Relaxed structures: amorphous Ta50Nb25Ti25 oxide

A learned potential made each cell by melting and quenching, and DFT then relaxed it at 0 K.

A cell of the glass, with its volume free (Nb7O69Ta15Ti7), relaxed in r2SCAN+rVV10:
98
Lattice="11.0841 0 0 0 11.0841 0 0 0 11.0841" pbc="T T T"
Ta 7.468 0.756 0.007
O 5.082 7.468 0.056
Ti 0.062 0.182 0.504
O 10.586 1.978 0.508
Ti 9.004 9.144 0.459
O 10.771 9.461 0.535
O 9.441 4.175 0.636
O 7.364 2.486 0.833
Ta 10.035 6.021 0.75
O 9.032 0.018 1.04
O 3.507 10.53 1.244
O 0.677 5.478 1.36
O 8.255 6.284 1.539
Ta 6.474 7.248 1.519
O 2.926 6.596 1.692
O 5.575 5.643 1.845
O 6.736 0.203 1.876
O 0.978 0.177 2.036
Ta 8.385 3.24 2.247
O 8.258 8.99 2.193
O 10.4 7.169 2.432
O 5.699 8.52 2.626
Ta 1.298 6.829 2.685
O 1.71 8.688 2.778
Nb 2.466 10.452 2.918
O 8.853 1.666 3.047
Nb 8.122 10.85 3.015
O 3.214 1.252 3.149
O 6.881 3.715 3.237
O 9.415 4.642 3.272
O 3.979 3.954 3.515
Ti 8.905 6.324 3.468
O 7.096 6.441 3.744
Ta 5.544 5.06 3.781
O 9.813 10.339 4.02
O 4.464 6.65 4.135
O 3.977 9.802 4.08
O 1.285 6.072 4.347
Ta 3.518 2.423 4.472
Nb 5.102 8.368 4.487
O 7.162 0.118 4.648
O 1.478 10.869 4.619
O 9.468 6.877 5.149
O 4.944 1.703 5.407
O 0.566 8.314 5.374
O 6.816 8.542 5.411
Nb 11.061 10.065 5.355
O 1.939 2.648 5.47
O 5.637 4.56 5.647
Ti 6.428 0.837 6.132
Nb 0.26 6.538 6.122
O 0.15 4.657 6.207
O 4.171 8.179 6.194
O 10.081 2.294 6.507
Ta 8.143 7.669 6.471
O 9.337 9.245 6.497
O 7.264 6.076 6.699
O 7.009 2.531 6.836
Ta 0.769 3.028 6.948
O 5.359 10.689 6.964
O 10.878 10.932 7.068
O 2.106 9.677 7.304
O 8.159 0.411 7.418
Ta 6.37 4.489 7.467
Ta 4.016 9.476 7.51
O 1.395 6.751 7.603
O 9.998 6.834 7.572
O 1.643 1.433 7.888
Ta 8.736 2.347 7.893
O 2.037 3.969 8.049
O 8.132 4.114 8.216
O 7.734 8.398 8.248
O 4.851 3.736 8.308
Ta 9.277 10.145 8.263
Nb 1.249 10.902 8.586
O 10.583 2.979 8.744
O 4.782 8.417 8.82
O 10.934 8.998 8.775
O 6.227 5.95 8.933
O 3.427 10.733 9.024
Ta 0.236 7.177 9.118
O 10.484 0.235 9.359
Ti 3.276 3.702 9.389
Ti 6.322 7.608 9.457
O 8.219 1.756 9.642
O 10.86 5.425 10.013
O 8.284 10.182 10.015
O 3.604 5.246 10.229
O 1.82 7.487 10.191
O 1.637 0.202 10.515
O 5.746 0.176 10.503
O 3.844 2.169 10.469
Ta 11.003 3.443 10.515
O 1.706 3.396 10.581
O 9.83 7.486 10.622
Nb 3.844 0.376 10.709
Ti 3.336 6.791 11.046
O 7.378 7.997 10.995

A cell of the glass, with its volume free (Nb8O71Ta14Ti8), relaxed in r2SCAN+rVV10:
101
Lattice="10.8043 0 0 0 10.8043 0 0 0 10.8043" pbc="T T T"
Nb 9.134 6.171 0.026
O 5.668 7.009 0.009
O 1.68 0.696 0.284
Ta 2.626 9.728 0.292
O 0.753 9.384 0.724
O 7.511 10.615 0.672
O 3.12 2.845 1.142
O 5.682 2.069 1.218
O 10.785 2.214 1.18
O 1.453 5.103 1.155
O 2.327 7.786 1.161
Nb 7.581 1.82 1.429
Ti 10.802 0.348 1.462
O 5.163 4.89 1.615
O 7.9 5.803 1.57
O 10.297 6.897 1.571
Ta 6.145 6.727 1.782
Ta 3.099 6.041 1.872
O 3.534 10.075 1.864
Ti 0.547 3.664 1.996
O 9.758 9.449 2.173
O 9.072 0.892 2.348
Ta 4.629 3.174 2.336
Nb 0.572 8.117 2.276
O 6.999 8.391 2.359
O 4.469 7.182 2.579
O 7.566 3.249 2.677
O 9.955 4.538 2.669
Nb 8.029 9.913 2.795
O 1.225 10.72 2.875
O 6.767 0.553 3.166
O 1.746 6.705 3.233
O 3.318 4.63 3.256
O 4.077 1.455 3.436
O 1.242 2.852 3.471
Ta 8.271 4.844 3.484
Ta 2.968 10.584 3.722
O 6.662 5.978 3.829
O 5.366 3.482 4.131
O 0.24 8.362 4.205
O 9.018 6.579 4.407
O 2.836 8.813 4.543
O 8.38 9.387 4.595
Ti 5.629 1.001 4.683
O 4.783 10.244 4.789
Ti 1.679 2.417 5.119
O 2.207 0.706 5.221
O 8.735 4.135 5.165
Ta 4.22 4.737 5.155
Ta 1.301 7.167 5.202
O 0.521 5.424 5.309
O 3.312 6.432 5.408
Nb 7.557 7.467 5.35
O 5.643 7.777 5.36
O 7.308 0.837 5.729
O 2.929 3.601 5.776
Ti 9.64 5.451 6.115
Nb 4.061 8.372 6.099
O 4.98 1.849 6.23
O 0.419 2.769 6.34
Ta 8.467 10.454 6.496
O 10.368 0.082 6.745
O 5.22 4.544 6.746
O 7.912 6.286 6.654
O 10.605 7.287 6.723
O 2.065 8.144 6.787
O 7.648 8.822 6.83
O 4.248 9.893 7.258
Ta 5.458 2.843 7.721
O 9.751 4.497 7.753
O 4.503 7.304 7.787
O 7.257 3.241 8.082
Ta 0.594 3.387 8.106
O 1.444 5.112 8.175
Ta 0.684 8.052 8.309
O 8.409 0.207 8.359
O 1.548 1.575 8.503
Nb 10.717 0.337 8.628
O 5.87 1.073 8.574
O 9.89 9.132 8.65
O 9.994 2.277 8.866
O 1.41 9.815 8.933
Nb 5.044 10.292 8.885
O 4.094 2.95 9.044
Ti 8.583 3.733 9.209
O 2.237 7.261 9.268
O 6.56 9.305 9.258
Ti 4.184 7.071 9.531
O 7.866 5.373 9.691
O 10.746 6.867 9.677
O 1.555 3.555 9.935
Ti 1.454 5.588 10.001
O 4.021 8.854 10.023
Ta 8.313 9.742 9.951
O 3.817 0.417 10.097
Ta 2.753 2.127 10.221
O 9.904 0.12 10.434
O 10.177 4.639 10.433
O 8.537 8.01 10.59
O 8.101 2.68 10.717
O 3.366 5.699 10.652

A cell of the glass, with its volume free (Nb7O69Ta15Ti7), relaxed in r2SCAN+rVV10:
98
Lattice="11.2172 0 0 0 11.2172 0 0 0 11.2172" pbc="T T T"
O 6.691 3.882 0.015
O 0.374 3.583 0.097
Ta 10.429 5.292 0.321
O 8.506 9.914 0.635
O 0.36 0.428 0.806
O 3.223 10.989 0.769
Ti 7.433 0.055 1.031
Nb 10.512 2.019 0.963
O 5.668 10.587 0.96
O 4.695 4.894 1.092
O 9.328 3.82 1.204
Ta 8.489 8.065 1.314
Nb 1.9 3.68 1.415
O 9.205 6.33 1.392
Ta 7.493 3.233 1.506
Ta 4.451 0.964 1.618
O 8.771 1.481 1.62
O 4.401 8.347 1.63
O 6.271 1.744 1.818
O 3.069 2.214 1.845
O 0.526 5.361 1.804
O 0.486 2.677 2.361
O 7.077 7.948 2.504
O 6.774 4.339 2.782
O 9.475 8.817 2.829
O 2.614 4.744 2.883
Ti 4.889 4.716 2.883
O 7.41 10.72 3.086
Ti 5.083 7.993 3.271
O 4.581 0.234 3.38
O 5.015 6.276 3.737
O 4.546 3.202 3.811
Nb 0.907 5.275 3.881
Ta 8.077 9.147 4.094
O 10.214 5.421 4.377
O 3.662 8.438 4.407
O 1.44 6.895 4.485
O 6.178 8.949 4.489
Ti 5.997 11.042 4.465
O 6.331 1.447 5.096
Ti 4.742 2.335 5.341
O 8.764 7.764 5.295
O 1.368 4.302 5.364
O 7.98 10.45 5.565
O 3.119 1.634 5.849
Ta 2.583 7.876 5.77
Nb 9.387 6.131 5.926
O 1.428 9.281 5.916
O 4.986 10.555 5.989
O 7.89 5.124 6.251
O 5.351 3.574 6.472
O 5.424 6.049 6.787
O 11.03 5.978 6.898
O 2.732 6.209 6.921
O 10.134 9.934 6.933
O 0.837 0.741 7.209
O 3.764 8.409 7.301
Nb 1.487 4.685 7.394
Nb 8.425 10.861 7.429
Ta 6.519 4.509 7.59
Ta 0.635 10.061 7.561
Ta 2.577 1.375 7.651
O 11.134 3.435 7.671
O 9.24 1.21 7.836
Ta 4.746 10.192 7.77
O 2.598 3.312 7.942
O 2.778 10.545 7.895
O 6.63 0.031 7.972
O 4.477 1.049 8.03
O 9.103 6.999 8.049
O 6.07 8.496 8.001
O 8.059 3.485 8.104
Ta 4.626 6.863 8.238
O 0.773 8.178 8.247
Ta 9.729 2.964 8.77
Ti 11.012 6.827 8.766
O 8.409 9.533 8.828
O 6.604 6.053 8.862
O 5.723 3.194 9.011
O 1.115 5.526 9.015
Ta 7.636 7.814 8.957
O 4.189 5.312 9.291
O 0.276 10.431 9.441
Ti 5.803 1.267 9.497
O 2.124 1.195 9.705
O 9.755 4.608 9.825
O 4.952 10.546 9.766
O 4.689 7.865 10.02
O 9.995 1.909 10.336
O 7.215 0.929 10.565
Ta 4.692 3.981 10.599
O 10.689 6.962 10.596
O 2.438 9.228 10.6
Nb 1.549 10.992 10.691
O 7.648 7.691 10.801
O 4.715 1.96 10.933
O 2.83 3.8 10.977
Ta 4.255 9.298 11.164

A cell of the glass, with its volume free (Nb7O69Ta15Ti7), relaxed in r2SCAN+rVV10:
98
Lattice="11.2022 0 0 0 11.2022 0 0 0 11.2022" pbc="T T T"
O 5.329 10.837 0.032
O 4.604 2.538 0.239
Ti 3.073 3.765 0.26
Ti 8.562 9.756 0.56
Ta 6.259 3.791 0.779
O 7.841 4.829 0.78
O 10.2 9.194 0.924
O 6.784 1.924 1.099
O 10.713 6.316 1.173
Ta 4.86 0.924 1.298
O 8.893 0.3 1.424
Ta 9.702 4.612 1.432
O 9.372 2.681 1.481
O 5.154 8.474 1.457
O 3.052 0.552 1.554
Ta 0.179 8.049 1.925
O 3.001 3.789 1.986
O 7.699 9.112 2.017
O 5.658 4.159 2.448
O 1.092 9.689 2.494
O 0.112 4.18 2.556
O 5.586 10.825 2.598
O 1.777 7.174 2.748
Ti 1.729 0.122 2.774
O 0.337 1.353 2.905
Nb 6.133 8.882 3.043
Ti 9.426 1.223 3.076
O 8.979 5.47 3.056
O 4.808 1.836 3.245
O 10.215 7.769 3.328
O 7.635 1.375 3.759
Nb 4.094 3.682 3.756
O 6.936 7.312 3.879
O 4.318 8.56 3.87
Nb 0.333 3.102 4.022
O 3.985 5.627 3.987
Ta 3.094 7.233 4.062
O 9.732 2.65 4.174
O 9.716 11.011 4.211
Nb 6.102 0.612 4.282
Nb 8.715 6.865 4.26
O 2.495 0.149 4.386
O 2.376 3.269 4.439
O 6.573 10.023 4.638
O 4.91 3.488 5.438
O 9.115 8.432 5.474
O 0.19 4.146 5.609
O 0.798 1.65 5.779
O 8.827 5.854 5.834
O 2.558 7.546 5.814
Ta 10.03 10.007 5.75
O 0.717 9.984 5.996
O 5.648 0.98 6.086
Ta 2.005 0.176 6.306
O 0.149 6.96 6.424
O 3.667 10.477 6.646
Nb 1.532 3.318 6.754
O 3.088 2.052 6.855
O 2.172 5.035 7.041
Ta 5.017 2.655 7.221
O 6.908 3.113 7.339
O 9.349 10.664 7.286
Ta 9.866 6.325 7.404
Ta 1.836 6.926 7.474
Nb 5.269 10.712 7.714
O 6.951 9.912 7.813
O 8.921 7.719 8.108
O 1.402 0.343 8.233
O 9.36 4.65 8.199
O 0.722 2.955 8.35
O 3.589 6.648 8.318
O 4.491 4.003 8.42
O 1.717 8.614 8.412
O 5.158 1.188 8.541
Ti 7.728 4.036 8.61
O 6.696 5.556 8.721
O 0.295 6.265 8.787
Ti 8.53 9.468 8.804
O 4.571 9.653 9.025
Ta 4.925 5.789 9.307
O 10.399 9.497 9.394
Ta 0.8 1.472 9.696
Ta 0.952 9.347 9.982
O 7.546 2.986 10.146
O 10.194 1.772 10.179
O 5.266 7.385 10.237
O 8.231 11.164 10.231
O 7.892 8.753 10.362
Ti 0.464 5.869 10.637
O 1.975 2.458 10.739
O 2.133 5.245 10.776
O 0.959 11.094 10.779
O 10.503 4.476 10.862
Ta 4.603 9.053 10.89
O 4.845 4.866 11.018
O 2.812 9.202 10.999
Ta 8.558 1.569 11.135
O 0.802 7.786 11.078

A cell of the glass, with its volume free (Nb8O71Ta14Ti8), relaxed in r2SCAN+rVV10:
101
Lattice="11.1666 0 0 0 11.1666 0 0 0 11.1666" pbc="T T T"
Nb 1.883 9.552 0.117
O 10.82 3.963 0.154
O 3.275 10.843 0.197
Ti 8.605 7.781 0.26
O 10.821 10.406 0.341
Ta 0.284 6.075 0.552
O 0.473 8.004 0.656
O 2.122 5.87 1.031
O 9.21 1.295 1.067
O 5.57 9.26 1.056
O 2.537 3.33 1.212
Ti 3.564 4.842 1.249
O 4.75 6.585 1.184
O 8.414 9.922 1.396
O 5.838 0.266 1.79
O 0.344 1.768 1.761
Ti 10.581 9.395 1.915
O 1.471 9.964 2.02
O 9.447 7.868 2.146
O 10.892 5.735 2.323
O 3.767 1.624 2.618
Ta 6.871 9.737 2.614
Ta 1.9 2.31 2.696
O 6.696 7.87 2.776
Ti 5.362 6.57 2.946
Ta 9.281 1.311 3.021
O 4.273 4.795 2.961
O 8.852 3.15 3.129
O 10.41 10.827 3.163
O 7.576 0.715 3.315
Ta 5.306 1.145 3.517
O 0.198 8.542 3.607
O 1.194 3.591 3.802
Ta 10.347 6.855 3.785
O 5.958 2.885 3.881
O 1.54 0.876 3.984
O 4.237 7.359 4.039
Ta 1.285 10.198 3.997
O 5.563 10.292 4.033
O 6.346 5.394 4.07
Ti 7.866 4.264 4.219
O 8.915 5.685 4.188
O 3.033 9.693 4.239
O 7.971 9.637 4.297
O 0.609 6.09 4.762
O 9.989 1.584 4.95
O 4.097 1.075 5.012
Ta 4.926 4.241 5.03
Ti 4.269 8.764 5.224
O 3.122 4.436 5.27
Ti 1.265 4.536 5.438
O 9.547 7.721 5.57
O 6.099 8.296 5.806
Nb 6.958 10.153 5.779
O 7.495 3.758 5.89
O 1.083 9.894 5.942
O 6.689 0.887 5.994
O 10.51 4.173 6.213
O 5.069 2.891 6.404
O 1.311 2.694 6.528
O 5.315 5.498 6.476
Nb 10.349 2.351 6.571
O 4.952 10.279 6.596
O 3.784 7.903 6.721
Nb 4.459 0.886 6.844
O 8.099 9.724 7.14
Ti 6.958 2.546 7.229
O 1.535 5.436 7.173
Ta 5.475 7.097 7.334
Ta 9.066 7.954 7.293
O 8.734 2.123 7.501
O 2.72 0.59 7.717
O 0.093 0.818 7.704
Nb 0.77 10.238 7.738
O 7.341 7.241 7.758
O 10.51 9.139 7.937
O 9.893 6.412 8.055
O 5.588 1.399 8.28
Nb 0.148 5.214 8.292
Ta 1.717 2.168 8.36
O 0.035 3.308 8.649
O 3.29 3.136 8.671
O 6.56 3.649 8.718
O 4.907 6.891 9.142
O 1.585 9.773 9.368
Nb 4.994 3.125 9.626
O 0.895 5.849 9.824
O 5.133 9.522 9.839
O 9.728 1.163 9.864
O 8.897 9.089 10.131
O 1.276 1.647 10.176
O 7.09 0.08 10.519
O 4.975 1.716 10.803
Ta 5.08 7.817 10.818
Ta 8.899 10.906 10.812
O 4.621 4.426 10.853
O 9.603 6.409 11
O 6.931 7.309 11.017
Nb 10.853 2.172 11.127
O 3.118 8.22 11.121
Ta 5.225 10.954 11.127

A cell of the glass, with its volume free (Nb7O69Ta15Ti7), relaxed in r2SCAN+rVV10:
98
Lattice="11.0716 0 0 0 11.0716 0 0 0 11.0716" pbc="T T T"
O 3.031 6.846 0.036
O 0.319 1.193 0.111
O 7.672 5.885 0.134
O 6.698 10.202 0.074
O 8.782 1.042 0.321
Nb 1.287 2.899 0.493
O 6.979 3.334 0.514
O 5.619 7.669 0.639
O 1.095 8.504 0.611
Ta 8.863 2.835 0.739
Ti 2.857 8.672 0.924
O 2.346 10.607 0.942
Ti 10.424 8.224 0.97
O 4.465 0.806 1.068
Ta 8.259 10.346 1.083
O 10.581 3.359 1.404
Ta 3.897 5.699 1.434
O 8.287 8.396 1.419
O 2.667 4.173 1.48
Ta 7.106 6.812 1.733
O 5.66 5.527 2.072
O 10.171 10.052 2.175
O 2.154 1.898 2.259
O 2.967 7.144 2.368
O 3.992 9.375 2.352
Ta 3.366 0.154 2.516
O 10.544 7.197 2.45
O 7.576 0.095 2.603
O 8.089 2.667 2.633
O 8.308 5.966 2.959
O 4.966 2.674 3.147
O 6.302 7.929 3.218
Ti 6.477 1.495 3.301
O 10.483 1.49 3.377
Nb 3.164 3.125 3.382
O 1.732 10.268 3.384
O 3.608 5.104 3.515
O 5.23 11.039 3.571
Ta 11.035 10.757 3.728
Ta 9.955 6.198 3.95
Nb 5.22 9.09 4.036
O 3.246 1.172 4.294
Ta 9.187 2.539 4.254
O 0.88 6.263 4.304
Nb 2.682 6.577 4.372
O 9.823 4.277 4.485
O 7.298 1.903 4.794
O 3.712 8.166 4.769
O 9.946 9.814 4.898
O 2.254 3.408 4.971
O 9.435 7.32 5.261
O 6.286 9.379 5.532
O 0.948 0.405 5.562
O 9.612 1.494 5.777
Ta 2.696 0.61 6.04
O 2.907 5.754 6.041
O 4.89 0.519 6.421
O 0.577 8.345 6.473
Nb 9.749 8.899 6.621
O 4.532 3.456 6.68
Ta 2.662 4.022 6.886
O 2.851 9.96 6.881
O 8.455 10.426 7.049
Ti 6.506 10.509 6.963
O 0.806 3.708 7.327
Ti 8.822 1.406 7.374
O 2.797 1.925 7.371
O 8.959 3.221 7.518
O 6.928 1.294 7.576
O 8.86 7.705 7.713
Ta 5.06 1.964 7.767
Nb 1.542 9.104 7.914
O 10.718 9.708 8.21
O 5.881 9.732 8.376
O 10.164 5.649 8.47
Ta 10.423 3.865 8.571
O 3.053 4.816 8.555
O 10.154 1.273 8.709
O 2.194 7.586 8.686
O 7.355 5.413 8.809
O 5.868 3.168 9.043
O 4.993 7.261 9.033
O 4.463 0.847 9.16
Ti 3.498 6.399 9.366
Ta 8.665 6.689 9.367
O 1.63 10.57 9.373
O 7.539 8.135 9.778
Nb 10.91 11.055 9.885
O 9.144 3.628 10.132
O 0.686 3.79 10.076
Ta 5.782 8.761 10.099
Ta 6.43 4.483 10.213
O 3.931 9.43 10.542
Ti 3.487 0.372 10.634
O 2.621 2.014 10.623
O 4.691 5.105 10.707
O 9.989 7.078 10.709
O 9.782 9.824 10.782
